Relaxed structures: Al0.3125Ga0.6875As/ZnS0.3125Se0.6875 on GaAs(110)

Each layer is strained to the substrate's lattice, and an alloy is one quasirandom cell.

A superlattice of the two layers (Al10As32Ga22S10Se22Zn32), relaxed in r2SCAN:
128
Lattice="7.9917 0 0 0 11.302 0 0 0 31.5452" pbc="T T T"
Al 7.99 0.033 1.034
As 1.999 4.28 1.024
As 5.995 4.276 1
As 1.999 9.949 1.005
As 5.995 9.948 1.02
Al 3.999 0.028 1.06
Ga 4 5.66 1.093
Ga 7.99 5.658 1.117
As 0.004 1.491 3.001
As 3.996 1.494 3.017
Ga 2.001 2.915 3.039
Ga 5.995 2.907 3.021
As 0.005 7.162 3.032
As 3.995 7.159 3.018
Al 2.001 8.58 3.017
Ga 5.995 8.57 3.028
Al 0.003 0.09 5.013
Ga 4 0.082 5.019
As 2 4.323 5.036
As 5.997 4.32 5.021
Ga 0.001 5.734 5.019
Ga 4 5.735 5.013
As 1.998 9.973 5.026
As 6 9.973 5.031
As 0.004 1.499 7.014
As 3.997 1.5 7.016
Al 2.001 2.913 7.03
Ga 5.996 2.912 7.023
As 0.002 7.145 7.015
As 3.999 7.143 7.017
Ga 2.002 8.557 7.021
Ga 5.995 8.557 7.024
Al 0.003 0.086 9.012
Al 4.001 0.079 9.004
As 2.002 4.32 9.032
As 5.997 4.319 9.028
Ga 0.002 5.734 9.011
Ga 4 5.734 9.019
As 2.001 9.977 9.018
As 5.998 9.977 9.019
As 0.004 1.485 11.02
As 3.998 1.489 11.001
Ga 2.001 2.908 11.035
Ga 5.997 2.903 11.031
As 0.005 7.156 10.996
As 3.998 7.153 11.011
Al 2.003 8.568 11.015
Ga 5.996 8.563 11.015
Al 0.007 0.106 13.044
Ga 3.999 0.102 13.015
As 2 4.323 13.031
As 5.997 4.326 13.027
Ga 0.004 5.737 12.976
Ga 3.997 5.737 13.003
As 2 9.978 13.022
As 6 9.983 13.018
Ga 2 8.46 14.935
Ga 5.996 8.457 14.921
As 3.984 1.491 15.017
Al 2.001 2.908 15.028
Ga 5.994 2.858 14.988
As 0.002 7.069 15.003
As 3.999 7.068 15.042
As 0.017 1.492 15.052
Zn 7.974 5.536 16.87
Zn 4.007 11.291 16.891
Zn 7.986 0.04 16.98
S 1.999 4.193 16.955
S 5.995 4.186 16.978
Zn 4.017 5.573 16.952
Se 1.998 9.844 16.989
Se 6.001 9.843 16.972
Zn 1.931 2.726 18.833
Se 4.006 1.401 18.891
S 7.974 1.401 18.909
Zn 6.05 2.789 18.896
S 4.01 6.929 18.898
Se 7.985 6.942 18.882
Zn 2.071 8.283 18.892
Zn 5.929 8.3 18.878
Se 1.999 4.173 20.806
S 5.989 4.164 20.82
Zn 4.061 5.537 20.784
Zn 7.923 5.5 20.836
Se 1.991 9.818 20.808
Se 5.995 9.82 20.806
Zn 3.991 11.238 20.839
Zn 7.988 11.281 20.78
Se 4.005 1.396 22.799
Se 7.979 1.394 22.796
Zn 2.002 2.804 22.834
Zn 5.986 2.852 22.784
Se 4 6.941 22.798
Se 7.98 6.939 22.801
Zn 1.986 8.365 22.776
Zn 5.998 8.376 22.781
S 1.995 4.17 24.74
S 5.988 4.168 24.74
Zn 7.984 5.449 24.743
Se 1.991 9.814 24.747
Se 5.994 9.814 24.748
Zn 4 11.224 24.741
Zn 3.995 5.486 24.788
Zn 7.979 11.266 24.792
Zn 1.925 2.741 26.604
Se 3.997 1.401 26.681
S 7.972 1.398 26.658
Zn 6.043 2.787 26.652
S 4.002 6.922 26.664
Se 7.981 6.939 26.682
Zn 2.066 8.285 26.667
Zn 5.922 8.296 26.662
Zn 7.984 11.247 28.511
Se 1.995 4.167 28.59
S 5.986 4.159 28.575
Zn 4.056 5.532 28.564
Zn 7.919 5.496 28.648
Se 1.988 9.807 28.582
Se 5.992 9.807 28.588
Zn 3.989 11.207 28.612
Se 7.977 1.382 30.535
Se 4.004 7.008 30.548
Se 4.007 1.387 30.582
Zn 1.996 2.836 30.643
Zn 5.991 2.893 30.568
Se 7.982 7.007 30.588
Zn 1.994 8.468 30.645
Zn 5.997 8.48 30.661
